Relaxed surfaces of Nb2Sn2AlInMo2Mn8 (P4/mmm)

Miller indices refer to the conventional cell with roughly a = 6.3 Å, c = 6.4 Å. A slab's termination, or an adsorbate's site, needn't be the most stable one. Unless it was free, the lattice is the bulk crystal's, which may come from another functional.

A (001) slab (2 Al, 2 In, 16 Mn, 4 Mo, 4 Nb and 4 Sn atoms, net moment 46.7 μB), relaxed in r2SCAN+rVV10 with the first 16 atoms held:
32
Lattice="6.2895 0 0 0 6.2895 0 0 0 25.8827" pbc="T T F"
Al 0 0 10.582
Mo 3.145 0 10.582
Mo 0 3.145 10.582
In 3.145 3.145 10.582
Mn 1.532 1.532 12.108
Mn 4.757 1.532 12.108
Mn 1.532 4.757 12.108
Mn 4.757 4.757 12.108
Nb 0 0 13.775
Sn 3.145 0 13.775
Sn 0 3.145 13.775
Nb 3.145 3.145 13.775
Mn 1.532 1.532 15.441
Mn 4.757 1.532 15.441
Mn 1.532 4.757 15.441
Mn 4.757 4.757 15.441
Sn 3.145 0 7.36
Sn 0 3.145 7.36
Nb 0 0 7.521
Nb 3.145 3.145 7.516
Mn 1.533 1.533 9.034
Mn 4.756 1.533 9.034
Mn 1.533 4.756 9.034
Mn 4.756 4.756 9.034
Al 0 0 16.932
Mo 3.145 0 16.975
Mo 0 3.145 16.975
In 3.145 3.145 17.019
Mn 1.494 1.494 18.531
Mn 4.795 1.494 18.531
Mn 1.494 4.795 18.531
Mn 4.795 4.795 18.531

A (100) slab (2 Al, 2 In, 16 Mn, 4 Mo, 4 Nb and 4 Sn atoms, net moment 46 μB), relaxed in r2SCAN+rVV10 with the first 16 atoms held:
32
Lattice="6.2895 0 0 0 6.3847 0 0 0 25.7466" pbc="T T F"
Mn 1.532 1.667 10.455
Mn 4.757 1.667 10.455
Mn 1.532 4.718 10.455
Mn 4.757 4.718 10.455
Sn 0 0 12.067
Nb 3.145 0 12.067
Mo 0 3.192 12.067
In 3.145 3.192 12.067
Mn 1.532 1.667 13.679
Mn 4.757 1.667 13.679
Mn 1.532 4.718 13.679
Mn 4.757 4.718 13.679
Nb 0 0 15.212
Sn 3.145 0 15.212
Al 0 3.192 15.212
Mo 3.145 3.192 15.212
Mn 1.522 1.695 7.349
Mn 4.767 1.695 7.349
Mn 1.522 4.69 7.349
Mn 4.767 4.69 7.349
Nb 0 0 8.911
Sn 3.145 0 8.876
Al 0 3.192 8.934
Mo 3.145 3.192 8.915
Mn 1.567 1.671 16.789
Mn 4.723 1.671 16.789
Mn 1.567 4.714 16.789
Mn 4.723 4.714 16.789
Mo 0 3.192 18.152
Nb 3.145 0 18.279
Sn 0 0 18.415
In 3.145 3.192 18.545

A (101) slab (3 Al, 3 In, 24 Mn, 6 Mo, 6 Nb and 6 Sn atoms, net moment 70.2 μB), relaxed in r2SCAN+rVV10 with the first 16 atoms held:
48
Lattice="6.2895 0 0 0 8.9622 0 0 0 26.0805" pbc="T T F"
Mn 1.532 0.247 11.913
Mn 4.757 0.247 11.913
Al 0 2.409 11.892
Mo 3.145 2.409 11.892
Mn 1.532 4.571 11.871
Mn 4.757 4.571 11.871
Sn 0 6.89 11.892
Nb 3.145 6.89 11.892
Mo 0 0.202 14.132
In 3.145 0.202 14.132
Mn 1.532 2.42 14.054
Mn 4.757 2.42 14.054
Nb 0 4.683 14.132
Sn 3.145 4.683 14.132
Mn 1.532 6.946 14.21
Mn 4.757 6.946 14.21
Mn 1.657 0.027 7.261
Mn 4.633 0.027 7.261
Sn 0 2.356 7.292
Mn 1.63 4.674 7.311
Mn 4.659 4.674 7.311
Nb 3.145 2.361 7.506
Al 0 6.828 7.477
Mo 3.145 6.835 7.598
Nb 0 0.139 9.61
Mo 0 4.622 9.642
Mn 1.559 6.845 9.613
Mn 4.731 6.845 9.613
Sn 3.145 0.164 9.687
Mn 1.516 2.409 9.694
Mn 4.774 2.409 9.694
In 3.145 4.607 9.68
Sn 0 2.475 16.333
Al 0 6.928 16.334
Mn 1.523 0.146 16.382
Mn 4.766 0.146 16.382
Nb 3.145 2.461 16.394
Mn 1.586 4.784 16.417
Mn 4.704 4.784 16.417
Mo 3.145 6.951 16.379
Mo 0 4.758 18.411
Nb 0 0.182 18.549
Mn 1.447 6.929 18.552
Mn 4.842 6.929 18.552
Sn 3.145 0.222 18.707
Mn 1.474 2.52 18.741
Mn 4.816 2.52 18.741
In 3.145 4.742 18.793

A (110) slab (3 Al, 3 In, 24 Mn, 6 Mo, 6 Nb and 6 Sn atoms, net moment 68.9 μB), relaxed in r2SCAN+rVV10 with the first 16 atoms held:
48
Lattice="6.3847 0 0 0 8.8947 0 0 0 25.955" pbc="T T F"
Mn 1.667 4.447 11.837
Mn 4.718 4.447 11.837
Sn 0 2.224 11.894
Mo 3.192 2.224 11.894
Sn 0 6.671 11.894
Mo 3.192 6.671 11.894
Mn 1.667 0 11.951
Mn 4.718 0 11.951
Nb 0 0 14.118
Al 3.192 0 14.118
Mn 1.667 2.167 14.118
Mn 4.718 2.167 14.118
Nb 0 4.447 14.118
In 3.192 4.447 14.118
Mn 1.667 6.728 14.118
Mn 4.718 6.728 14.118
Mn 1.733 0 7.258
Mn 4.651 0 7.258
Sn 0 2.236 7.318
Sn 0 6.658 7.318
Mn 1.769 4.447 7.399
Mn 4.616 4.447 7.399
Mo 3.192 2.262 7.656
Mo 3.192 6.633 7.656
Nb 0 0 9.641
Nb 0 4.447 9.634
In 3.192 0 9.689
Mn 1.634 2.279 9.66
Mn 4.751 2.279 9.66
Al 3.192 4.447 9.687
Mn 1.634 6.615 9.66
Mn 4.751 6.615 9.66
Sn 0 2.186 16.278
Sn 0 6.709 16.278
Mn 1.7 0 16.36
Mn 4.684 0 16.36
Mo 3.192 2.233 16.364
Mn 1.574 4.447 16.388
Mn 4.811 4.447 16.388
Mo 3.192 6.662 16.364
Al 3.192 4.447 18.438
Nb 0 0 18.506
Nb 0 4.447 18.544
Mn 1.565 2.261 18.564
Mn 4.82 2.261 18.564
Mn 1.565 6.634 18.564
Mn 4.82 6.634 18.564
In 3.192 0 18.755
